Relaxed structures: HfC on BAs(110)

The contact is strained to fit the semiconductor's face, in one or more orientations, and the learned potential PET-MAD chose the terminations. DFT then relaxed each cell, with the semiconductor's middle held.

A periodic cell with two interfaces (As24B24C14Hf17), relaxed in r2SCAN:
79
Lattice="3.3845 4.7864 0 -3.3845 4.7864 0 0.3152 3.0632 33.3363" pbc="T T T"
B -1.692 2.393 0
B 1.692 2.393 0
As 0 3.59 0
As 0 8.376 0
B 0 4.786 1.692
As -1.692 5.983 1.692
As 1.692 5.983 1.692
B 0 9.573 1.692
As 0 3.59 3.385
B -1.692 7.18 3.385
B 1.692 7.18 3.385
As 0 8.376 3.385
B -0.003 4.788 5.067
As -1.694 5.986 5.077
As 1.691 5.983 5.077
B -0.001 9.574 5.067
As -0.004 3.584 6.744
As -0.002 8.37 6.744
B -1.696 7.193 6.758
B 1.689 7.184 6.761
B -0.012 4.837 8.367
B 0.002 9.621 8.369
As -1.697 6.024 8.472
As 1.688 6.012 8.478
As -0.063 3.864 10.219
As 0.05 8.641 10.217
B 1.687 4.178 11.199
Hf 1.684 6.572 11.247
Hf -1.698 6.655 11.246
C -0.013 1.816 12.752
C -0.002 6.603 12.754
Hf 0.087 4.231 12.955
Hf -0.103 9.02 12.954
C -1.699 4.214 14.41
C 1.685 4.221 14.451
Hf -1.7 6.571 14.486
Hf 1.683 6.662 14.477
C -0.006 1.827 16.049
C -0.01 6.612 16.046
Hf 0.002 4.22 16.111
Hf -0.012 9.015 16.109
C 1.687 4.223 17.699
Hf -1.69 6.611 17.698
Hf 1.68 6.62 17.694
C 1.683 9.014 17.683
Hf 0.007 4.224 19.286
C 0 6.612 19.286
C 3.357 6.606 19.302
Hf -0.002 9.011 19.284
Hf -1.693 6.62 20.882
Hf 1.689 6.614 20.886
C 1.696 4.236 20.965
C 1.721 8.977 20.983
C -0.147 6.605 22.41
Hf 0.061 8.986 22.438
Hf 0.022 4.268 22.47
C 0.078 11.421 22.594
B 2.326 6.22 23.482
B 0.759 6.785 23.618
Hf -1.652 6.67 24.104
As -1.359 9.212 24.791
B 0.336 7.809 24.942
As 2.024 8.954 24.898
As 0.318 11.472 26.544
B -1.396 5.454 26.592
B 2.024 5.476 26.594
As 0.309 6.651 26.64
B 0.321 3.054 28.261
B 0.309 7.861 28.292
As -1.385 9.043 28.265
As 2.012 9.036 28.268
B -1.377 5.456 29.952
B 2.007 5.456 29.952
As 0.315 6.653 29.952
As 0.315 11.439 29.952
B 0.315 3.063 31.644
B 0.315 7.85 31.644
As -1.377 9.046 31.644
As 2.008 9.046 31.644
